Relaxed structures from a DFT study of the reaction BH3(g) → BH2* + H* (dissociative adsorption) at neighbouring atoms of two dimers in one row (bare Ge and bare Ge) on clean Si(001)-2×1

They can include metastable forms and reference structures, such as a clean host or a free molecule. Learned potentials proposed many of the starting structures, and made any amorphous part.

A slab (BGe2H35Si110), relaxed in r2SCAN+rVV10 with the first 64 atoms held:
148
Lattice="15.3748 0 0 0 15.3748 0 0 0 25" pbc="T T F"
H 1.922 0.789 6
H 5.766 0.789 6
H 9.609 0.789 6
H 13.453 0.789 6
H 1.922 3.055 6
H 5.766 3.055 6
H 9.609 3.055 6
H 13.453 3.055 6
H 1.922 4.633 6
H 5.766 4.633 6
H 9.609 4.633 6
H 13.453 4.633 6
H 1.922 6.899 6
H 5.766 6.899 6
H 9.609 6.899 6
H 13.453 6.899 6
H 1.922 8.476 6
H 5.766 8.476 6
H 9.609 8.476 6
H 13.453 8.476 6
H 1.922 10.742 6
H 5.766 10.742 6
H 9.609 10.742 6
H 13.453 10.742 6
H 1.922 12.32 6
H 5.766 12.32 6
H 9.609 12.32 6
H 13.453 12.32 6
H 1.922 14.586 6
H 5.766 14.586 6
H 9.609 14.586 6
H 13.453 14.586 6
Si 1.922 1.922 6.968
Si 5.766 1.922 6.968
Si 9.609 1.922 6.968
Si 13.453 1.922 6.968
Si 1.922 5.766 6.968
Si 5.766 5.766 6.968
Si 9.609 5.766 6.968
Si 13.453 5.766 6.968
Si 1.922 9.609 6.968
Si 5.766 9.609 6.968
Si 9.609 9.609 6.968
Si 13.453 9.609 6.968
Si 1.922 13.453 6.968
Si 5.766 13.453 6.968
Si 9.609 13.453 6.968
Si 13.453 13.453 6.968
Si 0 1.922 8.327
Si 3.844 1.922 8.327
Si 7.687 1.922 8.327
Si 11.531 1.922 8.327
Si 0 5.766 8.327
Si 3.844 5.766 8.327
Si 7.687 5.766 8.327
Si 11.531 5.766 8.327
Si 0 9.609 8.327
Si 3.844 9.609 8.327
Si 7.687 9.609 8.327
Si 11.531 9.609 8.327
Si 0 13.453 8.327
Si 3.844 13.453 8.327
Si 7.687 13.453 8.327
Si 11.531 13.453 8.327
Si 3.906 0.001 9.68
Si 7.675 -0.001 9.691
Si 11.591 -0.001 9.686
Si 15.358 0 9.686
Si 3.86 3.843 9.683
Si 7.624 3.843 9.681
Si 11.552 3.84 9.678
Si 15.314 3.842 9.679
Si 3.911 7.687 9.686
Si 7.671 7.689 9.691
Si 11.578 7.689 9.692
Si 15.356 7.687 9.687
Si 3.862 11.532 9.683
Si 7.624 11.532 9.681
Si 11.553 11.535 9.677
Si 15.316 11.533 9.678
Si 1.953 0.001 10.94
Si 1.892 3.843 10.94
Si 9.586 3.835 10.928
Si 1.953 7.687 10.941
Si 1.893 11.531 10.939
Si 9.587 11.537 10.927
Si 9.627 7.695 10.971
Si 9.643 15.366 10.959
Si 5.79 0.002 11.138
Si 13.48 0.001 11.142
Si 5.735 3.842 11.139
Si 13.428 3.837 11.133
Si 13.473 7.686 11.14
Si 5.736 11.534 11.14
Si 13.43 11.537 11.129
Si 5.796 7.687 11.152
Si 1.918 1.922 12.267
Si 9.603 1.924 12.272
Si 9.586 5.743 12.259
Si 1.922 5.765 12.268
Si 1.923 9.61 12.267
Si 9.58 9.643 12.273
Si 9.6 13.435 12.283
Si 1.92 13.453 12.265
Si 5.76 1.921 12.549
Si 13.459 5.755 12.539
Si 13.463 9.619 12.533
Si 5.761 13.459 12.545
Si 13.456 13.452 12.546
Si 13.451 1.923 12.552
Si 5.768 5.754 12.557
Si 5.77 9.619 12.555
Si 3.733 1.816 13.803
Si 11.422 1.81 13.81
Si 0.104 2.029 13.804
Si 7.784 2.028 13.807
Si 7.808 5.596 13.788
Si 0.106 5.654 13.803
Si 11.422 5.791 13.774
Si 3.738 5.871 13.804
Si 3.739 9.506 13.801
Si 11.433 9.594 13.774
Si 0.107 9.719 13.801
Si 7.796 9.782 13.801
Si 0.106 13.344 13.802
Si 7.776 13.355 13.81
Si 3.734 13.563 13.801
Si 11.433 13.551 13.809
Si 0.986 0 14.538
Si 8.674 0 14.513
Si 2.847 3.845 14.539
Si 0.986 7.686 14.533
Si 2.85 11.533 14.536
Si 10.492 3.805 14.563
Si 10.515 11.568 14.592
Ge 8.442 7.689 14.747
Si 10.849 7.694 15.014
Si 3.209 0.001 15.261
Si 0.623 3.842 15.266
Si 8.274 3.82 15.294
Si 3.21 7.689 15.257
Si 0.626 11.531 15.263
Si 10.894 15.368 15.252
Ge 8.225 11.562 15.44
H 8.374 7.689 16.436
B 9.755 7.701 16.73
H 9.795 6.661 17.323
H 9.785 8.751 17.304

A slab (BGe2H37Si110), relaxed in r2SCAN+rVV10 with the first 64 atoms held:
150
Lattice="15.3748 0 0 0 15.3748 0 0 0 25" pbc="T T F"
H 1.922 0.789 6
H 5.766 0.789 6
H 9.609 0.789 6
H 13.453 0.789 6
H 1.922 3.055 6
H 5.766 3.055 6
H 9.609 3.055 6
H 13.453 3.055 6
H 1.922 4.633 6
H 5.766 4.633 6
H 9.609 4.633 6
H 13.453 4.633 6
H 1.922 6.899 6
H 5.766 6.899 6
H 9.609 6.899 6
H 13.453 6.899 6
H 1.922 8.476 6
H 5.766 8.476 6
H 9.609 8.476 6
H 13.453 8.476 6
H 1.922 10.742 6
H 5.766 10.742 6
H 9.609 10.742 6
H 13.453 10.742 6
H 1.922 12.32 6
H 5.766 12.32 6
H 9.609 12.32 6
H 13.453 12.32 6
H 1.922 14.586 6
H 5.766 14.586 6
H 9.609 14.586 6
H 13.453 14.586 6
Si 1.922 1.922 6.968
Si 5.766 1.922 6.968
Si 9.609 1.922 6.968
Si 13.453 1.922 6.968
Si 1.922 5.766 6.968
Si 5.766 5.766 6.968
Si 9.609 5.766 6.968
Si 13.453 5.766 6.968
Si 1.922 9.609 6.968
Si 5.766 9.609 6.968
Si 9.609 9.609 6.968
Si 13.453 9.609 6.968
Si 1.922 13.453 6.968
Si 5.766 13.453 6.968
Si 9.609 13.453 6.968
Si 13.453 13.453 6.968
Si 0 1.922 8.327
Si 3.844 1.922 8.327
Si 7.687 1.922 8.327
Si 11.531 1.922 8.327
Si 0 5.766 8.327
Si 3.844 5.766 8.327
Si 7.687 5.766 8.327
Si 11.531 5.766 8.327
Si 0 9.609 8.327
Si 3.844 9.609 8.327
Si 7.687 9.609 8.327
Si 11.531 9.609 8.327
Si 0 13.453 8.327
Si 3.844 13.453 8.327
Si 7.687 13.453 8.327
Si 11.531 13.453 8.327
Si 3.908 0.002 9.677
Si 7.68 0.002 9.687
Si 11.604 0.003 9.677
Si 15.365 0.001 9.683
Si 3.865 3.841 9.684
Si 7.632 3.844 9.685
Si 11.554 3.84 9.679
Si 15.32 3.841 9.675
Si 3.894 7.684 9.677
Si 7.661 7.69 9.686
Si 11.555 7.7 9.704
Si 15.346 7.687 9.683
Si 3.862 11.53 9.686
Si 7.636 11.528 9.689
Si 11.547 11.525 9.689
Si 15.315 11.532 9.678
Si 1.958 -0.001 10.94
Si 9.655 0.014 10.94
Si 1.896 3.841 10.938
Si 9.594 3.854 10.941
Si 1.941 7.684 10.936
Si 1.892 11.53 10.939
Si 9.594 7.747 10.994
Si 9.587 11.521 10.965
Si 5.794 0.001 11.131
Si 13.49 0 11.137
Si 5.741 3.837 11.141
Si 13.436 3.833 11.125
Si 5.777 7.668 11.128
Si 13.464 7.69 11.135
Si 5.744 11.517 11.138
Si 13.433 11.533 11.134
Si 9.584 5.78 12.245
Si 9.68 13.463 12.237
Si 1.924 1.92 12.265
Si 9.621 1.934 12.282
Si 1.923 5.763 12.264
Si 1.909 9.605 12.261
Si 1.931 13.452 12.267
Si 9.55 9.66 12.378
Si 13.463 1.921 12.546
Si 13.472 5.752 12.52
Si 5.741 9.583 12.531
Si 13.448 9.611 12.542
Si 5.752 13.451 12.528
Si 13.467 13.456 12.541
Si 5.769 1.914 12.552
Si 5.77 5.751 12.55
Si 11.435 5.788 13.736
Si 7.823 13.462 13.691
Si 3.738 1.812 13.802
Si 11.447 1.807 13.819
Si 0.112 2.024 13.804
Si 7.794 2.033 13.816
Si 0.108 5.65 13.799
Si 7.817 5.637 13.764
Si 3.739 5.87 13.797
Si 3.724 9.493 13.788
Si 11.42 9.611 13.798
Si 0.098 9.715 13.798
Si 0.114 13.343 13.798
Si 11.443 13.526 13.784
Si 3.741 13.557 13.809
Si 7.693 9.584 13.886
Si 8.751 0.046 14.511
Si 2.852 3.842 14.533
Si 10.503 3.802 14.536
Si 0.984 7.684 14.529
Si 2.855 11.524 14.533
Si 0.996 15.369 14.538
Ge 8.38 7.579 15.017
Si 10.82 7.672 15.004
Si 10.954 11.578 15.011
Ge 8.536 11.746 15.177
Si 10.96 15.351 15.247
Si 3.22 -0.001 15.264
Si 0.628 3.839 15.263
Si 8.289 3.846 15.251
Si 3.208 7.685 15.254
Si 0.63 11.528 15.258
H 5.994 10.994 15.592
B 7.092 10.581 15.839
H 11.382 7.628 16.384
H 11.523 11.585 16.389
H 7.875 7.504 16.459
H 7.293 9.774 16.688

A slab (BGe2H35Si110), relaxed in r2SCAN+rVV10 with the first 64 atoms held:
148
Lattice="15.3748 0 0 0 15.3748 0 0 0 25" pbc="T T F"
H 1.922 0.789 6
H 5.766 0.789 6
H 9.609 0.789 6
H 13.453 0.789 6
H 1.922 3.055 6
H 5.766 3.055 6
H 9.609 3.055 6
H 13.453 3.055 6
H 1.922 4.633 6
H 5.766 4.633 6
H 9.609 4.633 6
H 13.453 4.633 6
H 1.922 6.899 6
H 5.766 6.899 6
H 9.609 6.899 6
H 13.453 6.899 6
H 1.922 8.476 6
H 5.766 8.476 6
H 9.609 8.476 6
H 13.453 8.476 6
H 1.922 10.742 6
H 5.766 10.742 6
H 9.609 10.742 6
H 13.453 10.742 6
H 1.922 12.32 6
H 5.766 12.32 6
H 9.609 12.32 6
H 13.453 12.32 6
H 1.922 14.586 6
H 5.766 14.586 6
H 9.609 14.586 6
H 13.453 14.586 6
Si 1.922 1.922 6.968
Si 5.766 1.922 6.968
Si 9.609 1.922 6.968
Si 13.453 1.922 6.968
Si 1.922 5.766 6.968
Si 5.766 5.766 6.968
Si 9.609 5.766 6.968
Si 13.453 5.766 6.968
Si 1.922 9.609 6.968
Si 5.766 9.609 6.968
Si 9.609 9.609 6.968
Si 13.453 9.609 6.968
Si 1.922 13.453 6.968
Si 5.766 13.453 6.968
Si 9.609 13.453 6.968
Si 13.453 13.453 6.968
Si 0 1.922 8.327
Si 3.844 1.922 8.327
Si 7.687 1.922 8.327
Si 11.531 1.922 8.327
Si 0 5.766 8.327
Si 3.844 5.766 8.327
Si 7.687 5.766 8.327
Si 11.531 5.766 8.327
Si 0 9.609 8.327
Si 3.844 9.609 8.327
Si 7.687 9.609 8.327
Si 11.531 9.609 8.327
Si 0 13.453 8.327
Si 3.844 13.453 8.327
Si 7.687 13.453 8.327
Si 11.531 13.453 8.327
Si 3.907 0.002 9.675
Si 7.676 0.002 9.683
Si 11.603 0.003 9.677
Si 15.365 0.002 9.682
Si 3.863 3.841 9.682
Si 7.63 3.844 9.683
Si 11.555 3.84 9.679
Si 15.321 3.841 9.675
Si 3.893 7.683 9.675
Si 7.663 7.691 9.689
Si 11.553 7.7 9.708
Si 15.347 7.687 9.682
Si 3.864 11.53 9.685
Si 7.642 11.527 9.694
Si 11.547 11.523 9.692
Si 15.316 11.531 9.677
Si 1.958 0 10.94
Si 9.651 0.014 10.934
Si 1.895 3.841 10.939
Si 9.592 3.853 10.937
Si 1.941 7.683 10.937
Si 1.894 11.53 10.938
Si 9.595 7.746 11.007
Si 9.593 11.516 10.982
Si 5.791 0.001 11.127
Si 13.491 0.004 11.134
Si 5.737 3.836 11.136
Si 13.437 3.833 11.124
Si 5.774 7.667 11.124
Si 13.466 7.689 11.134
Si 5.745 11.518 11.138
Si 13.435 11.535 11.134
Si 9.579 5.774 12.249
Si 9.677 13.468 12.237
Si 1.929 1.921 12.267
Si 9.617 1.932 12.274
Si 1.925 5.762 12.265
Si 1.911 9.606 12.26
Si 1.934 13.452 12.266
Si 9.541 9.657 12.41
Si 5.766 1.914 12.546
Si 13.464 1.924 12.546
Si 5.766 5.749 12.544
Si 13.479 5.753 12.521
Si 5.736 9.58 12.526
Si 13.465 9.61 12.538
Si 5.751 13.454 12.525
Si 13.475 13.46 12.536
Si 11.445 5.784 13.739
Si 7.818 13.473 13.689
Si 3.742 1.812 13.806
Si 11.441 1.815 13.809
Si 0.114 2.027 13.803
Si 7.79 2.036 13.807
Si 0.113 5.65 13.801
Si 7.808 5.623 13.76
Si 3.74 5.868 13.798
Si 3.724 9.493 13.787
Si 11.452 9.606 13.807
Si 0.107 9.718 13.802
Si 0.119 13.345 13.797
Si 3.743 13.559 13.808
Si 11.455 13.551 13.774
Si 7.669 9.574 13.899
Si 8.748 0.054 14.505
Si 2.855 3.841 14.537
Si 10.494 3.809 14.529
Si 0.989 7.685 14.532
Si 2.859 11.525 14.532
Si 1 15.373 14.536
Si 10.935 11.589 14.933
Ge 8.356 7.564 15.013
Si 10.796 7.667 14.958
Ge 8.546 11.75 15.167
Si 10.956 15.366 15.245
Si 3.223 -0.001 15.266
Si 0.631 3.839 15.266
Si 8.277 3.841 15.253
Si 3.212 7.685 15.254
Si 0.634 11.532 15.261
H 6.011 10.997 15.612
B 7.111 10.57 15.828
H 7.862 7.488 16.459
H 7.328 9.777 16.685

A slab (BGe2H35Si110), relaxed in r2SCAN+rVV10 with the first 64 atoms held:
148
Lattice="15.3748 0 0 0 15.3748 0 0 0 25" pbc="T T F"
H 1.922 0.789 6
H 5.766 0.789 6
H 9.609 0.789 6
H 13.453 0.789 6
H 1.922 3.055 6
H 5.766 3.055 6
H 9.609 3.055 6
H 13.453 3.055 6
H 1.922 4.633 6
H 5.766 4.633 6
H 9.609 4.633 6
H 13.453 4.633 6
H 1.922 6.899 6
H 5.766 6.899 6
H 9.609 6.899 6
H 13.453 6.899 6
H 1.922 8.476 6
H 5.766 8.476 6
H 9.609 8.476 6
H 13.453 8.476 6
H 1.922 10.742 6
H 5.766 10.742 6
H 9.609 10.742 6
H 13.453 10.742 6
H 1.922 12.32 6
H 5.766 12.32 6
H 9.609 12.32 6
H 13.453 12.32 6
H 1.922 14.586 6
H 5.766 14.586 6
H 9.609 14.586 6
H 13.453 14.586 6
Si 1.922 1.922 6.968
Si 5.766 1.922 6.968
Si 9.609 1.922 6.968
Si 13.453 1.922 6.968
Si 1.922 5.766 6.968
Si 5.766 5.766 6.968
Si 9.609 5.766 6.968
Si 13.453 5.766 6.968
Si 1.922 9.609 6.968
Si 5.766 9.609 6.968
Si 9.609 9.609 6.968
Si 13.453 9.609 6.968
Si 1.922 13.453 6.968
Si 5.766 13.453 6.968
Si 9.609 13.453 6.968
Si 13.453 13.453 6.968
Si 0 1.922 8.327
Si 3.844 1.922 8.327
Si 7.687 1.922 8.327
Si 11.531 1.922 8.327
Si 0 5.766 8.327
Si 3.844 5.766 8.327
Si 7.687 5.766 8.327
Si 11.531 5.766 8.327
Si 0 9.609 8.327
Si 3.844 9.609 8.327
Si 7.687 9.609 8.327
Si 11.531 9.609 8.327
Si 0 13.453 8.327
Si 3.844 13.453 8.327
Si 7.687 13.453 8.327
Si 11.531 13.453 8.327
Si 3.89 0.002 9.672
Si 11.567 0 9.691
Si 15.347 0.001 9.687
Si 3.872 3.842 9.69
Si 7.645 3.842 9.69
Si 11.565 3.845 9.677
Si 15.324 3.843 9.675
Si 3.894 7.686 9.673
Si 7.669 7.694 9.693
Si 11.567 7.689 9.7
Si 15.347 7.684 9.689
Si 3.877 11.533 9.688
Si 7.648 11.53 9.692
Si 11.559 11.53 9.676
Si 15.33 11.53 9.671
Si 7.649 15.372 9.677
Si 1.942 0.001 10.94
Si 1.898 3.844 10.941
Si 9.612 3.861 10.944
Si 1.946 7.683 10.938
Si 1.904 11.53 10.936
Si 9.6 0.004 10.95
Si 9.617 7.71 10.992
Si 9.614 11.522 10.956
Si 5.765 0.005 11.123
Si 13.462 0.008 11.14
Si 5.756 3.84 11.146
Si 13.445 3.841 11.126
Si 5.774 7.684 11.123
Si 13.465 7.667 11.147
Si 5.757 11.539 11.149
Si 13.446 11.525 11.112
Si 1.92 1.921 12.268
Si 9.604 1.933 12.273
Si 1.919 5.764 12.271
Si 9.632 5.775 12.288
Si 1.925 9.608 12.259
Si 9.598 9.636 12.35
Si 9.556 13.447 12.267
Si 1.92 13.45 12.263
Si 5.764 1.913 12.549
Si 13.452 1.928 12.547
Si 5.76 5.768 12.538
Si 5.749 9.599 12.531
Si 13.483 9.61 12.519
Si 13.483 13.443 12.514
Si 5.756 13.476 12.546
Si 13.438 5.74 12.558
Si 11.453 13.42 13.745
Si 3.736 1.81 13.801
Si 7.789 1.822 13.807
Si 0.103 2.033 13.801
Si 11.427 2.027 13.806
Si 0.098 5.647 13.801
Si 11.409 5.678 13.814
Si 7.785 5.811 13.79
Si 3.739 5.876 13.801
Si 3.733 9.497 13.796
Si 11.499 9.527 13.819
Si 7.748 9.577 13.804
Si 0.116 9.711 13.792
Si 0.111 13.336 13.8
Si 3.731 13.567 13.8
Si 7.776 13.567 13.792
Si 0.979 0 14.532
Si 10.49 0.02 14.529
Si 2.861 3.844 14.534
Si 8.708 3.826 14.545
Si 0.984 7.675 14.532
Si 2.854 11.531 14.528
Si 10.673 11.477 14.735
Si 10.989 7.622 15.039
Ge 8.261 11.565 15.006
Si 8.278 0.001 15.249
Ge 8.242 7.693 15.189
Si 3.2 0 15.26
Si 0.638 3.841 15.261
Si 10.926 3.839 15.256
Si 3.21 7.687 15.26
Si 0.629 11.522 15.259
H 7.887 11.573 16.492
B 9.77 7.725 16.621
H 9.773 8.804 17.148
H 9.744 6.705 17.249

A slab (BGe2H35Si110), relaxed in r2SCAN+rVV10 with the first 64 atoms held:
148
Lattice="15.3748 0 0 0 15.3748 0 0 0 25" pbc="T T F"
H 1.922 0.789 6
H 5.766 0.789 6
H 9.609 0.789 6
H 13.453 0.789 6
H 1.922 3.055 6
H 5.766 3.055 6
H 9.609 3.055 6
H 13.453 3.055 6
H 1.922 4.633 6
H 5.766 4.633 6
H 9.609 4.633 6
H 13.453 4.633 6
H 1.922 6.899 6
H 5.766 6.899 6
H 9.609 6.899 6
H 13.453 6.899 6
H 1.922 8.476 6
H 5.766 8.476 6
H 9.609 8.476 6
H 13.453 8.476 6
H 1.922 10.742 6
H 5.766 10.742 6
H 9.609 10.742 6
H 13.453 10.742 6
H 1.922 12.32 6
H 5.766 12.32 6
H 9.609 12.32 6
H 13.453 12.32 6
H 1.922 14.586 6
H 5.766 14.586 6
H 9.609 14.586 6
H 13.453 14.586 6
Si 1.922 1.922 6.968
Si 5.766 1.922 6.968
Si 9.609 1.922 6.968
Si 13.453 1.922 6.968
Si 1.922 5.766 6.968
Si 5.766 5.766 6.968
Si 9.609 5.766 6.968
Si 13.453 5.766 6.968
Si 1.922 9.609 6.968
Si 5.766 9.609 6.968
Si 9.609 9.609 6.968
Si 13.453 9.609 6.968
Si 1.922 13.453 6.968
Si 5.766 13.453 6.968
Si 9.609 13.453 6.968
Si 13.453 13.453 6.968
Si 0 1.922 8.327
Si 3.844 1.922 8.327
Si 7.687 1.922 8.327
Si 11.531 1.922 8.327
Si 0 5.766 8.327
Si 3.844 5.766 8.327
Si 7.687 5.766 8.327
Si 11.531 5.766 8.327
Si 0 9.609 8.327
Si 3.844 9.609 8.327
Si 7.687 9.609 8.327
Si 11.531 9.609 8.327
Si 0 13.453 8.327
Si 3.844 13.453 8.327
Si 7.687 13.453 8.327
Si 11.531 13.453 8.327
Si 3.892 0.001 9.674
Si 11.567 0.001 9.693
Si 15.345 0.002 9.689
Si 3.872 3.841 9.687
Si 7.653 3.845 9.695
Si 11.564 3.846 9.681
Si 15.327 3.842 9.673
Si 3.891 7.687 9.671
Si 7.661 7.69 9.682
Si 11.569 7.687 9.695
Si 15.344 7.686 9.688
Si 3.875 11.534 9.688
Si 7.649 11.53 9.695
Si 11.559 11.528 9.681
Si 15.33 11.532 9.67
Si 7.65 15.373 9.678
Si 1.944 0 10.94
Si 1.901 3.842 10.939
Si 1.942 7.687 10.937
Si 1.902 11.533 10.937
Si 9.618 3.856 10.964
Si 9.609 7.698 10.967
Si 9.613 11.521 10.965
Si 9.601 15.369 10.952
Si 5.768 0 11.127
Si 13.46 0.007 11.145
Si 5.756 3.832 11.141
Si 13.449 3.84 11.123
Si 5.771 7.688 11.117
Si 13.463 7.68 11.146
Si 5.755 11.544 11.147
Si 13.449 11.534 11.113
Si 1.922 1.922 12.268
Si 9.606 1.922 12.277
Si 1.92 5.765 12.263
Si 9.634 5.787 12.3
Si 1.922 9.61 12.26
Si 9.605 9.601 12.313
Si 9.573 13.447 12.277
Si 1.923 13.452 12.266
Si 13.454 1.932 12.549
Si 13.454 5.745 12.543
Si 5.742 5.765 12.519
Si 5.748 9.604 12.524
Si 13.472 9.623 12.521
Si 13.471 13.447 12.528
Si 5.766 1.908 12.55
Si 5.77 13.473 12.555
Si 3.738 1.808 13.802
Si 7.789 1.8 13.813
Si 0.106 2.034 13.801
Si 11.429 2.027 13.809
Si 0.105 5.651 13.797
Si 11.439 5.696 13.811
Si 7.758 5.786 13.77
Si 3.733 5.876 13.796
Si 3.734 9.502 13.792
Si 7.761 9.608 13.773
Si 11.463 9.612 13.782
Si 0.11 9.72 13.793
Si 0.109 13.339 13.8
Si 11.442 13.411 13.764
Si 3.738 13.567 13.8
Si 7.798 13.551 13.802
Si 0.981 0 14.533
Si 10.505 0.022 14.542
Si 2.861 3.841 14.532
Si 8.694 3.808 14.536
Si 0.984 7.684 14.527
Si 2.858 11.535 14.529
Si 11.009 7.667 14.987
Si 10.774 11.518 14.963
Ge 8.333 11.562 15.021
Ge 8.255 7.694 15.11
Si 10.909 3.855 15.223
Si 3.203 -0.001 15.261
Si 0.638 3.844 15.26
Si 3.21 7.69 15.254
Si 0.634 11.527 15.26
Si 8.29 15.365 15.257
B 9.759 7.699 16.547
H 7.828 11.538 16.468
H 9.747 6.655 17.137
H 9.742 8.76 17.107

A slab (BGe2H35Si110), relaxed in r2SCAN+rVV10 with the first 64 atoms held:
148
Lattice="15.3748 0 0 0 15.3748 0 0 0 25" pbc="T T F"
H 1.922 0.789 6
H 5.766 0.789 6
H 9.609 0.789 6
H 13.453 0.789 6
H 1.922 3.055 6
H 5.766 3.055 6
H 9.609 3.055 6
H 13.453 3.055 6
H 1.922 4.633 6
H 5.766 4.633 6
H 9.609 4.633 6
H 13.453 4.633 6
H 1.922 6.899 6
H 5.766 6.899 6
H 9.609 6.899 6
H 13.453 6.899 6
H 1.922 8.476 6
H 5.766 8.476 6
H 9.609 8.476 6
H 13.453 8.476 6
H 1.922 10.742 6
H 5.766 10.742 6
H 9.609 10.742 6
H 13.453 10.742 6
H 1.922 12.32 6
H 5.766 12.32 6
H 9.609 12.32 6
H 13.453 12.32 6
H 1.922 14.586 6
H 5.766 14.586 6
H 9.609 14.586 6
H 13.453 14.586 6
Si 1.922 1.922 6.968
Si 5.766 1.922 6.968
Si 9.609 1.922 6.968
Si 13.453 1.922 6.968
Si 1.922 5.766 6.968
Si 5.766 5.766 6.968
Si 9.609 5.766 6.968
Si 13.453 5.766 6.968
Si 1.922 9.609 6.968
Si 5.766 9.609 6.968
Si 9.609 9.609 6.968
Si 13.453 9.609 6.968
Si 1.922 13.453 6.968
Si 5.766 13.453 6.968
Si 9.609 13.453 6.968
Si 13.453 13.453 6.968
Si 0 1.922 8.327
Si 3.844 1.922 8.327
Si 7.687 1.922 8.327
Si 11.531 1.922 8.327
Si 0 5.766 8.327
Si 3.844 5.766 8.327
Si 7.687 5.766 8.327
Si 11.531 5.766 8.327
Si 0 9.609 8.327
Si 3.844 9.609 8.327
Si 7.687 9.609 8.327
Si 11.531 9.609 8.327
Si 0 13.453 8.327
Si 3.844 13.453 8.327
Si 7.687 13.453 8.327
Si 11.531 13.453 8.327
Si 3.896 0.004 9.673
Si 7.667 -0.001 9.684
Si 11.587 -0.001 9.686
Si 15.354 0.002 9.684
Si 3.863 3.844 9.687
Si 7.625 3.845 9.684
Si 11.545 3.841 9.684
Si 15.315 3.842 9.678
Si 3.908 7.685 9.68
Si 7.677 7.691 9.697
Si 11.576 7.691 9.696
Si 15.36 7.685 9.683
Si 3.864 11.531 9.682
Si 7.637 11.528 9.685
Si 11.555 11.531 9.678
Si 15.319 11.532 9.676
Si 1.947 0.003 10.938
Si 1.891 3.845 10.939
Si 9.58 3.854 10.944
Si 1.955 7.684 10.939
Si 1.896 11.531 10.937
Si 9.598 11.502 10.941
Si 9.634 7.695 10.991
Si 9.631 15.372 10.952
Si 5.778 0.016 11.122
Si 13.477 0.006 11.14
Si 13.429 3.836 11.129
Si 5.739 3.851 11.146
Si 5.789 7.676 11.141
Si 13.479 7.677 11.133
Si 5.743 11.527 11.134
Si 13.435 11.536 11.126
Si 1.917 1.923 12.266
Si 9.597 1.924 12.275
Si 1.925 5.765 12.27
Si 9.583 5.763 12.297
Si 1.926 9.609 12.261
Si 9.594 9.625 12.336
Si 9.612 13.425 12.251
Si 1.916 13.454 12.261
Si 5.758 1.925 12.546
Si 13.464 5.75 12.535
Si 5.753 9.604 12.537
Si 13.486 9.609 12.518
Si 5.727 13.47 12.512
Si 13.46 13.455 12.538
Si 13.447 1.926 12.553
Si 5.787 5.762 12.569
Si 7.754 13.461 13.732
Si 3.731 1.821 13.8
Si 11.414 1.831 13.807
Si 0.102 2.032 13.803
Si 7.773 2.061 13.817
Si 0.107 5.652 13.802
Si 7.815 5.698 13.835
Si 11.442 5.796 13.79
Si 3.745 5.875 13.801
Si 3.735 9.499 13.798
Si 11.494 9.528 13.804
Si 7.756 9.572 13.809
Si 0.117 9.715 13.795
Si 0.106 13.346 13.799
Si 11.428 13.546 13.777
Si 3.724 13.569 13.8
Si 0.987 0.003 14.534
Si 8.693 0.06 14.522
Si 2.851 3.851 14.538
Si 0.99 7.681 14.535
Si 2.852 11.531 14.527
Si 10.48 3.831 14.567
Si 10.742 11.519 14.672
Ge 8.347 11.537 15.02
Si 10.984 7.665 15.096
Ge 8.222 7.651 15.154
Si 10.909 15.367 15.234
Si 3.211 0.007 15.262
Si 0.626 3.843 15.266
Si 8.26 3.86 15.286
Si 3.214 7.686 15.26
Si 0.629 11.531 15.256
H 7.943 11.613 16.495
B 9.672 7.734 16.628
H 9.704 8.811 17.157
H 9.7 6.71 17.252
